Relaxed structures from a DFT study of the aqueous equilibrium [In(H2PO4)(H2O)5]²⁺ + H2PO4⁻ ⇌ [In(H2PO4)2(H2O)4]⁺ + H2O; ligand, in any protonation state: phosphate

They can include metastable forms and fragments. Learned potentials proposed many of the starting structures.

A dissolved species (12 H, 1 In, 12 O and 2 P atoms, charge +1, singlet), relaxed in B3LYP-D4 in a continuum of water:
27
pbc="F F F"
In -0.149 -0.046 -0.047
O -0.576 2.031 0.132
P -0.734 3.015 -1.024
O 0.78 3.265 -1.49
O -1.608 2.58 -2.149
O -1.28 4.396 -0.467
O 0.335 -2.11 -0.177
P 0.069 -3.164 0.894
O -1.285 -3.15 1.515
O 0.322 -4.606 0.283
O 1.234 -2.896 1.96
O 1.008 0.128 1.87
O -1.319 -0.087 -1.928
O 1.692 0.428 -1.236
O -1.975 -0.584 1.088
H 1.754 0.751 1.833
H -1.903 -1.538 1.372
H 1.749 1.381 -1.451
H -1.527 0.853 -2.197
H 1.19 -4.741 -0.138
H 0.881 3.814 -2.288
H 2.525 0.201 -0.787
H 1.175 -3.423 2.777
H -0.853 -0.495 -2.677
H -2.11 -0.059 1.895
H 1.376 -0.726 2.17
H -0.77 4.782 0.267

A dissolved species (14 H, 1 In, 13 O and 2 P atoms, charge +1, singlet), relaxed in B3LYP-D4 in a continuum of water:
30
pbc="F F F"
In 0.519 -0.304 -0.455
O -0.302 0.038 -2.359
P -1.737 0.292 -2.823
O -2.392 1.421 -1.912
O -1.927 0.639 -4.248
O -2.482 -1.078 -2.404
O 1.164 -0.548 1.536
P 1.078 0.427 2.709
O 0.254 1.649 2.453
O 2.591 0.739 3.071
O 0.594 -0.362 4.004
O 0.669 2.013 -0.249
O -0.939 -2.094 -0.293
O -1.587 0.579 0.557
O 1.596 -2.195 -1.145
O 2.584 0.357 -1.185
H -2.226 1.278 -0.946
H -3.434 -1.108 -2.602
H 2.717 1.386 3.787
H -0.369 -0.494 4.064
H 0.547 2.222 0.707
H -0.056 2.458 -0.719
H -1.695 -1.948 -0.902
H -1.318 -2.243 0.589
H -2.195 -0.093 0.906
H -1.299 1.107 1.331
H 2.499 -2.338 -0.814
H 1.083 -2.977 -0.881
H 3.347 -0.118 -0.816
H 2.716 1.294 -0.96

A dissolved species (12 H, 1 In, 12 O and 2 P atoms, charge +1, singlet), relaxed in B3LYP-D4 in a continuum of water:
27
pbc="F F F"
In -0.143 -0.02 0.083
O -0.646 2.049 0.185
P -0.805 2.986 -1.007
O 0.713 3.243 -1.464
O -1.655 2.497 -2.129
O -1.379 4.378 -0.511
O 0.468 -2.044 -0.037
P 0.088 -3.22 0.862
O -1.221 -3.128 1.565
O 0.095 -4.539 -0.027
O 1.227 -3.403 1.964
O 0.936 0.227 2.022
O -1.298 -0.158 -1.809
O 1.693 0.522 -1.086
O -1.962 -0.609 1.195
H 1.567 0.968 2.047
H -1.851 -1.571 1.454
H 1.702 1.474 -1.318
H -1.527 0.763 -2.117
H 0.885 -4.665 -0.583
H 0.816 3.751 -2.288
H 2.529 0.345 -0.621
H 2.139 -3.388 1.626
H -0.821 -0.587 -2.539
H -2.097 -0.109 2.018
H 1.434 -0.563 2.296
H -0.89 4.799 0.218

A dissolved species (12 H, 1 In, 12 O and 2 P atoms, charge +1, singlet), relaxed in B3LYP-D4 in a continuum of water:
27
pbc="F F F"
In -0.253 -0.147 -0.02
O 1.003 0.591 -1.567
P 1.555 -0.049 -2.829
O 0.244 -0.637 -3.559
O 2.339 -1.345 -2.28
O 2.384 0.77 -3.737
O 0.822 0.846 1.528
P 0.219 1.744 2.602
O -0.451 0.691 3.611
O -0.751 2.776 2.138
O 1.383 2.47 3.397
O -1.539 -1.219 -1.484
O -1.484 -1.145 1.564
O -1.61 1.606 -0.128
O 1.049 -1.944 0.119
H 0.385 -0.992 -4.454
H 2.826 -1.857 -2.949
H -0.983 1.083 4.326
H -1.453 2.179 0.675
H 2.085 1.888 3.738
H -2.451 -0.884 -1.543
H -1.152 -1.135 -2.386
H -2.443 -1.138 1.4
H -1.354 -0.721 2.438
H -2.557 1.383 -0.131
H 0.572 -2.787 0.21
H 1.615 -2.026 -0.681

A dissolved species (10 H, 1 In, 11 O and 2 P atoms, charge +1, singlet), relaxed in B3LYP-D4 in a continuum of water:
24
pbc="F F F"
In 0.297 -0.889 -0.232
O -1.422 0.344 -0.496
P -1.882 1.56 0.294
O -3.378 1.9 -0.114
O -1.093 2.818 0.155
O -1.923 1.022 1.803
O 1.535 0.683 0.773
P 1.948 1.355 -0.54
O 1.469 0.398 -1.638
O 1.365 2.799 -0.662
O 3.49 1.671 -0.646
O 1.933 -2.354 -0.026
O -0.627 -2.298 -1.629
O -0.463 -1.52 1.743
H -1.07 -0.832 2.089
H -0.409 -3.239 -1.497
H 2.713 -2.137 -0.568
H 4.069 0.89 -0.705
H -4 1.152 -0.072
H 1.702 -3.275 -0.242
H -0.96 -2.356 1.752
H -1.598 -2.243 -1.673
H 0.393 2.857 -0.357
H -2.089 1.694 2.487

A dissolved species (10 H, 1 In, 11 O and 2 P atoms, charge +1, singlet), relaxed in B3LYP-D4 in a continuum of water:
24
pbc="F F F"
In 0.305 -0.886 -0.194
O -1.43 0.308 -0.504
P -1.891 1.562 0.224
O -3.392 1.871 -0.189
O -1.113 2.816 0.009
O -1.914 1.11 1.76
O 1.515 0.751 0.738
P 1.936 1.355 -0.605
O 1.472 0.338 -1.655
O 1.344 2.786 -0.808
O 3.477 1.675 -0.715
O 1.964 -2.313 0.083
O -0.596 -2.36 -1.542
O -0.449 -1.469 1.798
H -1.068 -0.785 2.128
H -1.57 -2.331 -1.576
H 2.636 -2.265 -0.62
H 4.061 0.896 -0.722
H -4.009 1.122 -0.107
H 1.705 -3.25 0.147
H -0.933 -2.313 1.828
H -0.352 -3.288 -1.379
H 0.371 2.851 -0.506
H -2.071 1.821 2.405

A dissolved species with 12 outer waters (36 H, 1 In, 24 O and 2 P atoms, charge +1, singlet), relaxed in B3LYP-D4 in a continuum of water:
63
pbc="F F F"
In -0.749 0.32 0.125
O -0.386 2.378 0.057
P -0.693 3.481 -0.955
O 0.597 3.691 -1.866
O -1.901 3.257 -1.808
O -0.781 4.814 -0.11
O -1.108 -1.771 -0.023
P -1.097 -2.765 1.151
O -2.004 -2.416 2.287
O -1.444 -4.183 0.568
O 0.431 -2.816 1.602
O 0.614 0.204 1.912
O -2.306 0.611 -1.429
O 1.048 -0.016 -1.143
O -2.377 0.479 1.615
H 1.231 0.993 1.968
H -2.481 -0.382 2.069
H 1.732 0.695 -0.997
H -2.257 1.532 -1.796
H -0.824 -4.454 -0.204
H 0.529 3.273 -2.796
H 1.47 -0.909 -0.973
H 0.634 -3.018 2.578
H -2.24 -0.054 -2.152
H -2.165 1.171 2.315
H 1.166 -0.596 1.879
H -0.462 4.687 0.837
O 0.496 2.62 -4.215
H 0.413 1.637 -4.125
H -0.294 2.902 -4.701
O 2.624 2.127 -0.751
H 2.044 2.786 -1.195
H 3.497 2.209 -1.164
O 2.104 2.398 1.915
H 2.421 2.379 0.977
H 2.898 2.427 2.47
O 0.375 -0.093 -3.783
H 0.712 -0.058 -2.854
H 1.069 -0.538 -4.293
O 1.929 -2.494 -0.692
H 1.605 -2.639 0.225
H 2.885 -2.652 -0.665
O 0.069 4.222 2.333
H 0.864 3.645 2.21
H 0.343 4.934 2.932
O -1.687 -1.716 -2.815
H -0.923 -1.256 -3.231
H -1.403 -1.914 -1.898
O -0.72 -0.946 4.283
H -1.289 -1.469 3.672
H -0.255 -0.346 3.671
O 0.201 -4.737 -1.353
H 0.846 -4.002 -1.291
H -0.273 -4.611 -2.214
O -1.802 2.393 3.346
H -1.146 3.043 3
H -1.394 2.023 4.144
O 0.908 -3.14 4.127
H 1.837 -2.983 4.358
H 0.424 -2.315 4.385
O -1.282 -4.33 -3.617
H -0.79 -4.338 -4.452
H -1.488 -3.379 -3.447

A dissolved species with 12 outer waters (38 H, 1 In, 25 O and 2 P atoms, charge +1, singlet), relaxed in B3LYP-D4 in a continuum of water:
66
pbc="F F F"
In -0.688 -0.191 -0.506
O -1.706 1.676 -0.551
P -1.276 2.955 -1.292
O 0.169 3.323 -0.755
O -1.304 2.834 -2.785
O -2.237 4.1 -0.801
O 0.634 -1.801 -0.143
P 0.515 -3.14 0.585
O -0.906 -3.634 0.686
O 1.471 -4.158 -0.14
O 1.207 -3.031 2.001
O 0.615 1.043 1
O -1.429 -0.079 -2.723
O 1.195 0.318 -1.775
O -1.879 -0.406 1.435
H 0.957 1.823 0.525
H -1.695 -1.215 1.938
H 1.197 1.191 -2.199
H -1.389 0.859 -3.008
H 1.386 -4.144 -1.155
H 0.916 3.452 -1.434
H 2.076 0.231 -1.298
H 0.614 -2.705 2.771
H -0.817 -0.582 -3.306
H -1.758 0.352 2.058
H 1.39 0.535 1.369
H -2.574 3.981 0.158
O -2.226 -1.869 -0.825
H -2.254 -2.16 -1.75
H -1.882 -2.643 -0.299
O 3.93 0.148 4.244
H 4.831 0.468 4.079
H 3.506 0.863 4.746
O -0.246 -2.234 3.971
H -0.357 -1.271 3.954
H -1.134 -2.609 3.731
O 0.79 2.428 -4.461
H -0.013 2.527 -3.89
H 0.921 1.472 -4.551
O 2.119 3.642 -2.433
H 2.906 3.154 -2.145
H 1.802 3.181 -3.251
O -3.161 3.635 1.579
H -3.775 2.926 1.28
H -2.461 3.133 2.056
O -1.308 1.9 2.759
H -1.062 1.936 3.696
H -0.468 1.773 2.26
O 1.255 -4.107 -2.727
H 0.528 -4.677 -3.022
H 1.038 -3.206 -3.077
O 3.521 -0.037 -0.585
H 4.105 0.737 -0.597
H 3.307 -0.192 0.368
O -2.413 -3.476 2.941
H -3.218 -2.977 2.739
H -1.932 -3.562 2.08
O 2.601 -0.47 1.94
H 2.258 -1.379 2.035
H 3.08 -0.251 2.777
O -4.347 1.459 0.282
H -4.407 0.67 0.841
H -3.433 1.435 -0.08
O 0.696 -1.585 -3.692
H 1.116 -1.429 -4.552
H 1.105 -0.938 -3.072
